Relaxed crystal structures

In3Te2S2 (C2/m), relaxed in r2SCAN+rVV10:
{"group": "C2/m", "cell": {"a": 13.137, "b": 3.995, "c": 7.06, "beta": 97.45}, "sites": [["In", "2a", 0, 0, 0], ["In", "4i", 0.2556, 0, 0.7644], ["Te", "4i", 0.1163, 0, 0.3852], ["S", "4i", 0.3661, 0, 0.1048]]}

Al3Se2S2 (C2/m), relaxed in r2SCAN+rVV10:
{"group": "C2/m", "cell": {"a": 11.864, "b": 3.566, "c": 6.286, "beta": 98.5}, "sites": [["Al", "2a", 0, 0, 0], ["Al", "4i", 0.2565, 0, 0.753], ["Se", "4i", 0.1259, 0, 0.3763], ["S", "4i", 0.3704, 0, 0.1063]]}

Al3PSe2S (Cm), relaxed in r2SCAN+rVV10:
{"group": "Cm", "cell": {"a": 11.834, "b": 3.563, "c": 6.325, "beta": 99.51}, "sites": [["Al", "2a", 0, 0, 0], ["Al", "2a", 0.2429, 0, 0.7681], ["Al", "2a", 0.7351, 0, 0.264], ["Se", "2a", 0.1194, 0, 0.3899], ["Se", "2a", 0.864, 0, 0.6308], ["S", "2a", 0.3707, 0, 0.1044], ["P", "2a", 0.6275, 0, 0.9129]]}

Ga3Te2S2 (C2/m), relaxed in r2SCAN+rVV10:
{"group": "C2/m", "cell": {"a": 12.389, "b": 3.781, "c": 6.711, "beta": 97.99}, "sites": [["Ga", "2a", 0, 0, 0], ["Ga", "4i", 0.2597, 0, 0.7761], ["Te", "4i", 0.1195, 0, 0.3791], ["S", "4i", 0.3671, 0, 0.1039]]}

Ga3Se2S2 (C2/m), relaxed in r2SCAN+rVV10:
{"group": "C2/m", "cell": {"a": 12.009, "b": 3.625, "c": 6.339, "beta": 98.44}, "sites": [["Ga", "2a", 0, 0, 0], ["Ga", "4i", 0.2632, 0, 0.756], ["Se", "4i", 0.1234, 0, 0.3794], ["S", "4i", 0.3707, 0, 0.1112]]}

In3PSe2S (Cm), relaxed in r2SCAN+rVV10:
{"group": "Cm", "cell": {"a": 12.777, "b": 3.844, "c": 6.807, "beta": 98.69}, "sites": [["In", "2a", 0, 0, 0], ["In", "2a", 0.248, 0, 0.754], ["In", "2a", 0.7317, 0, 0.2599], ["Se", "2a", 0.1131, 0, 0.3904], ["Se", "2a", 0.8672, 0, 0.6113], ["S", "2a", 0.3725, 0, 0.098], ["P", "2a", 0.63, 0, 0.9045]]}

MgIn2S4 (C2/m), relaxed in r2SCAN+rVV10:
{"group": "C2/m", "cell": {"a": 12.406, "b": 3.745, "c": 6.514, "beta": 101.4}, "sites": [["Mg", "2a", 0, 0, 0], ["In", "4i", 0.249, 0, 0.7436], ["S", "4i", 0.1311, 0, 0.3629], ["S", "4i", 0.3754, 0, 0.1154]]}
